Relaxed surfaces of Pt2AlGa2 (P-4c2)

Miller indices refer to the conventional cell with roughly a = 5.9 Å, c = 9.5 Å. A slab's termination, or an adsorbate's site, needn't be the most stable one. Unless it was free, the lattice is the bulk crystal's, which may come from another functional.

A (102) slab (12 Al, 24 Ga and 24 Pt atoms), relaxed in RPBE with the first 24 atoms held:
60
Lattice="6.0011 0 0 0 15.2607 0 0 0 25.1481" pbc="T T F"
Ga 3.903 6.298 10.625
Ga 2.098 13.929 10.625
Al 4.986 3.568 10.816
Al 1.015 11.198 10.816
Ga 4.75 0.347 11.392
Ga 1.251 7.978 11.392
Pt 3.001 2.006 12.043
Pt 0 5.821 12.043
Pt 3.001 9.636 12.043
Pt 0 13.451 12.043
Ga 2.098 4.331 12.17
Ga 3.903 11.961 12.17
Pt 0 2.674 12.894
Pt 0 10.304 12.894
Pt 3.001 6.608 13.045
Pt 3.001 14.239 13.045
Al 1.015 0.444 13.269
Al 4.986 8.074 13.269
Ga 4.75 4.678 13.984
Ga 1.251 12.308 13.984
Ga 3.903 1.578 14.332
Ga 2.098 9.209 14.332
Al 1.015 6.478 14.523
Al 4.986 14.109 14.523
Ga 4.675 5.077 7.744
Ga 1.327 12.707 7.744
Al 1.675 1.303 7.797
Al 4.326 8.933 7.797
Ga 4.256 1.387 8.192
Ga 1.745 9.017 8.192
Pt 2.929 6.763 8.409
Pt 3.072 14.394 8.409
Pt 0.057 3.1 8.517
Pt 5.944 10.731 8.517
Pt 5.946 7.469 9.181
Pt 0.055 15.099 9.181
Pt 2.989 3.558 9.281
Pt 3.012 11.188 9.281
Al 1.095 5.25 9.437
Al 4.906 12.88 9.437
Ga 1.142 1.821 10.461
Ga 4.859 9.451 10.461
Ga 1.274 3.274 15.065
Ga 4.727 10.905 15.065
Pt 0.029 1.063 15.613
Pt 5.972 8.693 15.613
Pt 2.999 4.99 15.736
Pt 3.002 12.621 15.736
Ga 4.097 7.163 16.441
Ga 1.904 14.793 16.441
Pt 0.143 5.52 16.643
Pt 5.858 13.15 16.643
Pt 2.889 1.932 16.682
Al 4.887 3.356 16.728
Pt 3.112 9.562 16.682
Al 1.115 10.987 16.728
Ga 1.513 7.573 17.492
Ga 4.488 15.203 17.492
Ga 1.612 3.782 17.946
Ga 4.389 11.413 17.946

A (102) slab (12 Al, 24 Ga and 24 Pt atoms), relaxed in RPBE with the first 30 atoms held:
60
Lattice="6.0011 0 0 0 15.2607 0 0 0 25.1481" pbc="T T F"
Al 1.675 1.303 6.547
Ga 4.675 5.077 6.494
Al 4.326 8.933 6.547
Ga 1.327 12.707 6.494
Ga 4.256 1.387 6.942
Ga 1.745 9.017 6.942
Pt 2.929 6.763 7.159
Pt 3.072 14.394 7.159
Pt 0.057 3.1 7.267
Pt 5.944 10.731 7.267
Pt 5.946 7.469 7.931
Pt 0.055 15.099 7.931
Pt 2.989 3.558 8.031
Pt 3.012 11.188 8.031
Al 1.095 5.25 8.187
Al 4.906 12.88 8.187
Ga 1.142 1.821 9.211
Ga 4.859 9.451 9.211
Ga 3.903 6.298 9.375
Ga 2.098 13.929 9.375
Al 4.986 3.568 9.566
Al 1.015 11.198 9.566
Ga 4.75 0.347 10.142
Ga 1.251 7.978 10.142
Pt 3.001 2.006 10.793
Pt 0 5.821 10.793
Pt 3.001 9.636 10.793
Pt 0 13.451 10.793
Ga 2.098 4.331 10.92
Ga 3.903 11.961 10.92
Pt 5.961 2.617 11.635
Pt 0.04 10.247 11.635
Pt 2.969 6.638 11.756
Pt 3.033 14.268 11.756
Al 0.991 0.362 12.096
Al 5.01 7.992 12.096
Ga 4.6 4.621 12.648
Ga 1.401 12.252 12.648
Ga 3.792 1.282 13.093
Ga 2.21 8.912 13.093
Al 1.037 6.337 13.341
Al 4.964 13.967 13.341
Ga 1.298 3.195 13.781
Ga 4.703 10.826 13.781
Pt 5.992 1.014 14.363
Pt 0.009 8.645 14.363
Pt 2.996 4.931 14.549
Pt 3.005 12.561 14.549
Ga 4.135 7.102 15.274
Ga 1.866 14.732 15.274
Pt 2.885 1.852 15.441
Al 4.895 3.3 15.387
Pt 3.117 9.483 15.441
Al 1.106 10.93 15.387
Pt 0.15 5.479 15.484
Pt 5.851 13.109 15.484
Ga 1.511 7.539 16.305
Ga 4.491 15.169 16.305
Ga 1.636 3.724 16.696
Ga 4.365 11.354 16.696

A (102) slab with O added as an adsorbate (12 Al, 24 Ga, 1 O and 24 Pt atoms), relaxed in RPBE with the first 30 atoms held:
61
Lattice="6.0011 0 0 0 15.2607 0 0 0 25.1481" pbc="T T F"
Ga 1.612 3.782 5.952
Ga 4.389 11.413 5.952
Ga 1.513 7.573 6.406
Ga 4.488 15.203 6.406
Pt 2.889 1.932 7.217
Al 4.887 3.356 7.17
Pt 3.112 9.562 7.217
Al 1.115 10.987 7.17
Pt 0.143 5.52 7.255
Pt 5.858 13.15 7.255
Ga 4.097 7.163 7.457
Ga 1.904 14.793 7.457
Pt 2.999 4.99 8.162
Pt 3.002 12.621 8.162
Pt 0.029 1.063 8.285
Pt 5.972 8.693 8.285
Ga 1.274 3.274 8.833
Ga 4.727 10.905 8.833
Al 1.015 6.478 9.375
Al 4.986 14.109 9.375
Ga 3.903 1.578 9.566
Ga 2.098 9.209 9.566
Ga 4.75 4.678 9.915
Ga 1.251 12.308 9.915
Al 1.015 0.444 10.629
Al 4.986 8.074 10.629
Pt 3.001 6.608 10.853
Pt 3.001 14.239 10.853
Pt 0 2.674 11.005
Pt 0 10.304 11.005
Ga 2.089 4.305 11.838
Pt 0.035 5.843 11.796
Ga 3.864 11.959 11.82
Pt 5.939 13.459 11.801
Pt 3.031 1.928 11.859
Pt 2.924 9.602 11.871
Ga 4.543 0.155 12.911
Ga 1.569 7.73 12.892
Al 4.841 3.53 13.049
Al 1.179 11.281 13.021
Ga 4.033 6.248 13.303
Ga 5.027 9.481 13.276
Ga 1.868 14.177 13.252
Ga 1.072 1.849 13.46
Al 5.139 12.934 14.365
Pt 2.802 3.648 14.502
Al 0.897 5.271 14.548
Pt 3.188 11.261 14.517
Pt 5.836 7.542 14.798
Pt 0.302 15.226 15.132
Pt 3.4 14.47 15.166
Pt 0.089 10.785 15.306
Pt 5.867 3.118 15.386
Pt 2.789 6.876 15.371
Al 4.112 9.17 15.779
Ga 1.531 12.864 15.94
Al 1.799 1.77 16.236
Ga 4.387 5.039 16.164
Ga 1.511 8.941 16.198
Ga 4.506 1.257 16.437
O 3.004 1.585 17.471

A (102) slab with O added as an adsorbate (12 Al, 24 Ga, 1 O and 24 Pt atoms), relaxed in RPBE with the first 30 atoms held:
61
Lattice="6.0011 0 0 0 15.2607 0 0 0 25.1481" pbc="T T F"
Al 1.675 1.303 6.547
Ga 4.675 5.077 6.494
Al 4.326 8.933 6.547
Ga 1.327 12.707 6.494
Ga 4.256 1.387 6.942
Ga 1.745 9.017 6.942
Pt 2.929 6.763 7.159
Pt 3.072 14.394 7.159
Pt 0.057 3.1 7.267
Pt 5.944 10.731 7.267
Pt 5.946 7.469 7.931
Pt 0.055 15.099 7.931
Pt 2.989 3.558 8.031
Pt 3.012 11.188 8.031
Al 1.095 5.25 8.187
Al 4.906 12.88 8.187
Ga 1.142 1.821 9.211
Ga 4.859 9.451 9.211
Ga 3.903 6.298 9.375
Ga 2.098 13.929 9.375
Al 4.986 3.568 9.566
Al 1.015 11.198 9.566
Ga 4.75 0.347 10.142
Ga 1.251 7.978 10.142
Pt 3.001 2.006 10.793
Pt 0 5.821 10.793
Pt 3.001 9.636 10.793
Pt 0 13.451 10.793
Ga 2.098 4.331 10.92
Ga 3.903 11.961 10.92
Pt 0.055 10.247 11.63
Pt 5.978 2.649 11.65
Pt 2.93 6.645 11.748
Pt 3.067 14.275 11.739
Al 1.07 0.407 12.046
Al 4.972 8.011 12.065
Ga 1.426 12.255 12.623
Ga 4.699 4.669 12.746
Ga 3.95 1.454 13.075
Ga 2.237 8.964 13.1
Al 5.003 13.994 13.302
Al 0.94 6.432 13.376
Ga 4.819 10.901 13.781
Ga 1.115 3.196 14.055
Pt 0.125 0.866 14.313
Pt 2.824 5.059 14.368
Pt 0.038 8.668 14.367
Pt 3.064 12.568 14.468
Ga 4.103 7.163 15.115
Pt 5.734 5.051 15.239
Pt 2.861 1.755 15.301
Ga 1.893 14.625 15.329
Pt 3.213 9.589 15.403
Al 1.182 10.963 15.381
Pt 5.849 13.086 15.47
Ga 4.478 15.173 16.161
Al 3.88 3.815 16.375
Ga 1.519 7.835 16.364
Ga 4.477 11.332 16.749
Ga 1.484 5.248 16.959
O 2.865 4.296 17.726

A (102) slab with O added as an adsorbate (12 Al, 24 Ga, 1 O and 24 Pt atoms), relaxed in RPBE with the first 30 atoms held:
61
Lattice="6.0011 0 0 0 15.2607 0 0 0 25.1481" pbc="T T F"
Ga 1.612 3.782 5.952
Ga 4.389 11.413 5.952
Ga 1.513 7.573 6.406
Ga 4.488 15.203 6.406
Pt 2.889 1.932 7.217
Al 4.887 3.356 7.17
Pt 3.112 9.562 7.217
Al 1.115 10.987 7.17
Pt 0.143 5.52 7.255
Pt 5.858 13.15 7.255
Ga 4.097 7.163 7.457
Ga 1.904 14.793 7.457
Pt 2.999 4.99 8.162
Pt 3.002 12.621 8.162
Pt 0.029 1.063 8.285
Pt 5.972 8.693 8.285
Ga 1.274 3.274 8.833
Ga 4.727 10.905 8.833
Al 1.015 6.478 9.375
Al 4.986 14.109 9.375
Ga 3.903 1.578 9.566
Ga 2.098 9.209 9.566
Ga 4.75 4.678 9.915
Ga 1.251 12.308 9.915
Al 1.015 0.444 10.629
Al 4.986 8.074 10.629
Pt 3.001 6.608 10.853
Pt 3.001 14.239 10.853
Pt 0 2.674 11.005
Pt 0 10.304 11.005
Ga 3.868 11.946 11.72
Ga 2.045 4.261 11.798
Pt 0.047 5.889 11.819
Pt 5.923 13.478 11.8
Pt 2.953 1.897 11.915
Pt 2.9 9.63 11.888
Ga 4.888 0.44 12.652
Ga 1.528 7.831 12.994
Al 1.12 11.242 13.046
Al 4.979 3.537 13.066
Ga 5.024 9.403 13.221
Ga 1.974 13.894 13.211
Ga 3.983 6.215 13.255
Ga 1.797 1.662 14.276
Al 0.863 5.458 14.363
Al 4.971 13.064 14.354
Pt 2.915 3.989 14.456
Pt 2.888 11.638 14.727
Pt 5.685 7.679 14.989
Pt 0.057 15.221 14.992
Pt 5.838 10.851 15.202
Pt 3.123 14.755 15.174
Pt 0.057 3.284 15.268
Pt 2.723 6.959 15.322
Al 3.687 9.315 15.552
Ga 4.223 1.677 15.76
Ga 4.584 5.343 16.061
Al 1.265 13.264 16.114
Ga 1.238 8.31 16.909
Ga 1.774 10.784 17.065
O 1.384 12.48 17.681

A (102) slab with CO added as an adsorbate (12 Al, 1 C, 24 Ga, 1 O and 24 Pt atoms), relaxed in RPBE with the first 30 atoms held:
62
Lattice="6.0011 0 0 0 15.2607 0 0 0 25.1481" pbc="T T F"
Ga 1.612 3.782 5.952
Ga 4.389 11.413 5.952
Ga 1.513 7.573 6.406
Ga 4.488 15.203 6.406
Pt 2.889 1.932 7.217
Al 4.887 3.356 7.17
Pt 3.112 9.562 7.217
Al 1.115 10.987 7.17
Pt 0.143 5.52 7.255
Pt 5.858 13.15 7.255
Ga 4.097 7.163 7.457
Ga 1.904 14.793 7.457
Pt 2.999 4.99 8.162
Pt 3.002 12.621 8.162
Pt 0.029 1.063 8.285
Pt 5.972 8.693 8.285
Ga 1.274 3.274 8.833
Ga 4.727 10.905 8.833
Al 1.015 6.478 9.375
Al 4.986 14.109 9.375
Ga 3.903 1.578 9.566
Ga 2.098 9.209 9.566
Ga 4.75 4.678 9.915
Ga 1.251 12.308 9.915
Al 1.015 0.444 10.629
Al 4.986 8.074 10.629
Pt 3.001 6.608 10.853
Pt 3.001 14.239 10.853
Pt 0 2.674 11.005
Pt 0 10.304 11.005
Pt 3.022 1.967 11.848
Ga 2.069 4.331 11.77
Pt 5.993 5.859 11.83
Pt 0.06 13.493 11.773
Pt 2.876 9.604 11.866
Ga 3.937 11.976 11.863
Ga 4.613 0.171 12.609
Ga 1.487 7.784 12.912
Al 4.748 3.601 12.997
Al 0.96 11.279 13.098
Ga 4.968 9.387 13.234
Ga 0.991 1.867 13.334
Ga 3.913 6.292 13.29
Ga 2.13 13.829 13.444
Al 0.872 5.24 14.396
Pt 3.073 11.232 14.371
Pt 2.784 3.514 14.627
Pt 0.141 14.999 14.622
Pt 5.701 7.481 14.831
Al 4.729 12.963 15.058
Pt 5.781 3.157 15.317
Ga 4.144 1.233 15.427
Pt 2.626 6.851 15.372
Pt 5.781 10.598 15.375
Al 3.779 9.091 15.676
Al 1.494 1.505 16.002
Ga 4.402 5.164 16.111
Ga 1.346 12.363 16.058
Pt 2.67 14.478 16.125
Ga 1.228 8.81 16.427
C 3.263 14.333 17.919
O 3.631 14.255 19.015

A (102) slab with CO added as an adsorbate (12 Al, 1 C, 24 Ga, 1 O and 24 Pt atoms), relaxed in RPBE with the first 30 atoms held:
62
Lattice="6.0011 0 0 0 15.2607 0 0 0 25.1481" pbc="T T F"
Al 1.675 1.303 6.547
Ga 4.675 5.077 6.494
Al 4.326 8.933 6.547
Ga 1.327 12.707 6.494
Ga 4.256 1.387 6.942
Ga 1.745 9.017 6.942
Pt 2.929 6.763 7.159
Pt 3.072 14.394 7.159
Pt 0.057 3.1 7.267
Pt 5.944 10.731 7.267
Pt 5.946 7.469 7.931
Pt 0.055 15.099 7.931
Pt 2.989 3.558 8.031
Pt 3.012 11.188 8.031
Al 1.095 5.25 8.187
Al 4.906 12.88 8.187
Ga 1.142 1.821 9.211
Ga 4.859 9.451 9.211
Ga 3.903 6.298 9.375
Ga 2.098 13.929 9.375
Al 4.986 3.568 9.566
Al 1.015 11.198 9.566
Ga 4.75 0.347 10.142
Ga 1.251 7.978 10.142
Pt 3.001 2.006 10.793
Pt 0 5.821 10.793
Pt 3.001 9.636 10.793
Pt 0 13.451 10.793
Ga 2.098 4.331 10.92
Ga 3.903 11.961 10.92
Pt 5.932 2.616 11.625
Pt 0.055 10.226 11.645
Pt 2.944 6.624 11.758
Pt 3.07 14.281 11.763
Al 0.996 0.358 12.054
Al 5 7.961 12.087
Ga 1.487 12.241 12.56
Ga 4.588 4.634 12.671
Ga 2.088 8.853 13.025
Ga 3.745 1.3 13.106
Al 1.003 6.301 13.348
Al 5.05 13.969 13.423
Ga 4.368 10.579 13.636
Ga 1.187 3.255 13.762
Pt 5.96 1.021 14.322
Pt 5.931 8.635 14.362
Pt 3.142 12.649 14.463
Pt 2.932 4.908 14.559
Al 0.915 11.12 15.115
Ga 1.734 14.661 15.064
Ga 3.985 7.135 15.202
Pt 2.694 1.884 15.425
Al 4.781 3.193 15.386
Pt 5.95 5.426 15.409
Pt 2.715 9.374 15.455
Pt 5.534 13.094 16.085
Ga 4.26 0.056 16.205
Ga 1.283 7.416 16.382
Ga 3.933 11.183 16.615
Ga 1.472 3.747 16.704
C 0.449 13.181 17.738
O 0.996 13.215 18.76

A (102) slab (12 Al, 24 Ga and 24 Pt atoms), relaxed in RPBE with the first 30 atoms held:
60
Lattice="6.0011 0 0 0 15.2607 0 0 0 25.1481" pbc="T T F"
Ga 1.612 3.782 5.952
Ga 4.389 11.413 5.952
Ga 1.513 7.573 6.406
Ga 4.488 15.203 6.406
Pt 2.889 1.932 7.217
Al 4.887 3.356 7.17
Pt 3.112 9.562 7.217
Al 1.115 10.987 7.17
Pt 0.143 5.52 7.255
Pt 5.858 13.15 7.255
Ga 4.097 7.163 7.457
Ga 1.904 14.793 7.457
Pt 2.999 4.99 8.162
Pt 3.002 12.621 8.162
Pt 0.029 1.063 8.285
Pt 5.972 8.693 8.285
Ga 1.274 3.274 8.833
Ga 4.727 10.905 8.833
Al 1.015 6.478 9.375
Al 4.986 14.109 9.375
Ga 3.903 1.578 9.566
Ga 2.098 9.209 9.566
Ga 4.75 4.678 9.915
Ga 1.251 12.308 9.915
Al 1.015 0.444 10.629
Al 4.986 8.074 10.629
Pt 3.001 6.608 10.853
Pt 3.001 14.239 10.853
Pt 0 2.674 11.005
Pt 0 10.304 11.005
Ga 2.099 4.316 11.803
Pt 0.035 5.846 11.811
Ga 3.901 11.947 11.8
Pt 5.966 13.477 11.812
Pt 3.071 1.963 11.871
Pt 2.927 9.596 11.872
Ga 4.422 0.098 12.913
Ga 1.574 7.728 12.908
Al 4.852 3.561 13.053
Al 1.151 11.187 13.053
Ga 0.971 1.8 13.267
Ga 4.004 6.234 13.295
Ga 5.024 9.433 13.27
Ga 1.997 13.857 13.295
Pt 2.845 3.607 14.536
Al 0.926 5.233 14.502
Al 5.068 12.858 14.507
Pt 3.148 11.236 14.554
Pt 5.816 7.486 14.801
Pt 0.183 15.111 14.796
Pt 5.96 3.042 15.336
Pt 0.043 10.669 15.333
Pt 2.792 6.81 15.394
Pt 3.204 14.439 15.396
Al 1.964 1.477 15.755
Al 4.038 9.105 15.76
Ga 4.481 5.012 16.13
Ga 1.496 12.656 16.127
Ga 4.551 1.197 16.283
Ga 1.456 8.832 16.281
